Relaxed structures: Zn0.25Cd0.75Se/Cd0.125Mg0.875Te on Cd0.125Mg0.875Se0.5Te0.5(001)

Each layer is strained to the substrate's lattice, and an alloy is one quasirandom cell.

Bulk Zn0.25Cd0.75Se, strained in its (001) plane (12 Cd, 16 Se and 4 Zn atoms), relaxed in r2SCAN+rVV10:
32
Lattice="8.7808 0 0 0 8.7808 0 0 0 11.3538" pbc="T T T"
Zn 0.07 0.022 0.744
Cd 0.071 4.366 0.73
Cd 4.315 4.363 0.744
Cd 4.325 0.026 0.758
Se 6.704 0.012 2
Se 6.586 4.389 2.095
Se 2.084 -0.001 2.224
Se 2.188 4.393 2.319
Zn 2.171 2.175 3.51
Cd 6.601 2.172 3.513
Zn 2.172 6.607 3.525
Cd 6.602 6.617 3.521
Se 4.27 2.187 4.821
Se 0.113 2.199 4.86
Se 0.121 6.584 4.898
Se 4.264 6.593 4.859
Cd 4.325 0.019 6.34
Cd 0.065 0.02 6.352
Cd 0.06 4.372 6.366
Cd 4.32 4.37 6.351
Se 6.584 0.004 7.737
Se 6.587 4.387 7.775
Se 2.197 0.115 7.909
Se 2.184 4.268 7.947
Cd 6.619 6.605 9.249
Zn 2.176 2.17 9.279
Cd 6.615 2.176 9.263
Cd 2.174 6.601 9.257
Se 4.276 2.19 10.584
Se 0.125 2.079 10.682
Se 4.391 6.588 10.678
Se 0.015 6.702 10.775

Bulk Cd0.125Mg0.875Te, strained in its (001) plane (2 Cd, 14 Mg and 16 Te atoms), relaxed in r2SCAN+rVV10:
32
Lattice="8.7808 0 0 0 8.7808 0 0 0 13.5663" pbc="T T T"
Mg 4.385 0.004 0.832
Mg 4.385 4.397 0.839
Cd 0.01 8.771 0.843
Mg 0.007 4.388 0.855
Te 2.2 4.399 2.542
Te 6.585 4.413 2.523
Te 6.556 8.731 2.545
Te 2.232 0.002 2.566
Mg 2.198 2.209 4.231
Cd 6.59 2.187 4.241
Mg 2.195 6.585 4.247
Mg 6.585 6.562 4.264
Te 0.003 6.585 5.941
Te 4.388 6.584 5.943
Te 0.036 2.197 5.956
Te 4.36 2.198 5.958
Mg 4.384 4.396 7.638
Mg 8.776 4.396 7.639
Mg 4.389 8.78 7.635
Mg 8.78 8.779 7.635
Te 2.196 0.002 9.327
Te 6.586 0.006 9.325
Te 2.193 4.391 9.328
Te 6.581 4.394 9.325
Mg 2.197 2.197 11.019
Mg 6.58 2.201 11.017
Mg 2.199 6.589 11.015
Mg 6.578 6.593 11.014
Te 0 2.223 12.699
Te 4.39 2.199 12.716
Te 0.001 6.546 12.69
Te 4.389 6.589 12.712

A superlattice of the two layers (21 Cd, 20 Mg, 24 Se, 24 Te and 7 Zn atoms), relaxed in r2SCAN:
96
Lattice="8.7808 0 0 0 8.7808 0 0 0 37.3528" pbc="T T T"
Cd 0.055 4.409 0.669
Cd 4.321 4.408 0.702
Zn 0.054 8.769 0.714
Cd 4.33 8.763 0.69
Se 6.693 8.759 1.993
Se 6.583 4.411 2.088
Se 2.086 8.767 2.188
Se 2.181 4.402 2.281
Zn 2.168 2.176 3.487
Cd 6.595 2.169 3.477
Zn 2.168 6.603 3.527
Cd 6.598 6.612 3.553
Se 0.11 2.197 4.846
Se 4.267 2.184 4.81
Se 0.127 6.583 4.918
Se 4.252 6.591 4.879
Cd 0.067 0.029 6.366
Cd 4.32 0.026 6.356
Cd 0.06 4.36 6.38
Cd 4.311 4.359 6.365
Se 6.583 0.003 7.761
Se 6.583 4.387 7.799
Se 2.196 0.115 7.939
Se 2.18 4.266 7.977
Zn 2.176 2.168 9.316
Cd 6.618 2.175 9.296
Cd 2.176 6.598 9.297
Cd 6.623 6.605 9.286
Se 4.277 2.188 10.628
Se 0.125 2.08 10.728
Se 4.395 6.589 10.734
Se 0.015 6.7 10.832
Cd 0.071 4.36 12.149
Zn 0.074 0.027 12.158
Cd 4.32 0.031 12.176
Cd 4.311 4.356 12.155
Se 6.705 0.033 13.427
Se 6.582 4.369 13.524
Se 2.08 0.009 13.653
Se 2.191 4.387 13.747
Cd 6.605 6.621 14.918
Zn 2.166 2.174 14.969
Cd 6.604 2.169 14.987
Zn 2.168 6.612 14.961
Se 4.263 2.178 16.324
Se 0.11 6.558 16.328
Se 4.276 6.611 16.294
Se 0.121 2.223 16.36
Mg 0.061 4.399 17.745
Mg 4.323 4.401 17.677
Mg 4.32 8.777 17.705
Cd 0.06 8.771 17.832
Te 6.566 4.426 19.323
Te 6.519 8.744 19.393
Te 2.212 4.4 19.468
Te 2.266 8.778 19.541
Cd 6.573 2.217 21.08
Mg 6.578 6.56 21.093
Mg 2.2 2.223 21.155
Mg 2.203 6.564 21.175
Te 0.007 2.2 22.832
Te 4.376 2.203 22.85
Te 4.416 6.581 22.827
Te 8.756 6.584 22.811
Mg 4.4 4.399 24.52
Mg 8.772 4.399 24.511
Mg 4.4 8.775 24.512
Mg 8.773 8.775 24.507
Te 6.586 0 26.209
Te 2.196 4.392 26.19
Te 6.587 4.392 26.206
Te 2.197 8.778 26.194
Mg 2.211 2.197 27.879
Mg 6.576 2.198 27.889
Mg 2.212 6.582 27.882
Mg 6.576 6.584 27.892
Te 0.005 2.234 29.548
Te 0.007 6.539 29.546
Te 4.392 2.212 29.592
Te 4.392 6.572 29.593
Cd 0.003 8.777 31.248
Mg 4.396 0.003 31.25
Mg 0.004 4.386 31.28
Mg 4.398 4.391 31.311
Te 2.231 0.004 32.962
Te 2.181 4.39 32.981
Te 6.611 4.417 32.99
Te 6.561 8.741 32.968
Mg 2.167 2.184 34.649
Mg 2.173 6.6 34.647
Cd 6.626 2.173 34.707
Mg 6.63 6.593 34.706
Te 4.341 2.2 36.336
Te 4.377 6.58 36.291
Te 0.062 2.089 36.445
Te 0.037 6.7 36.405
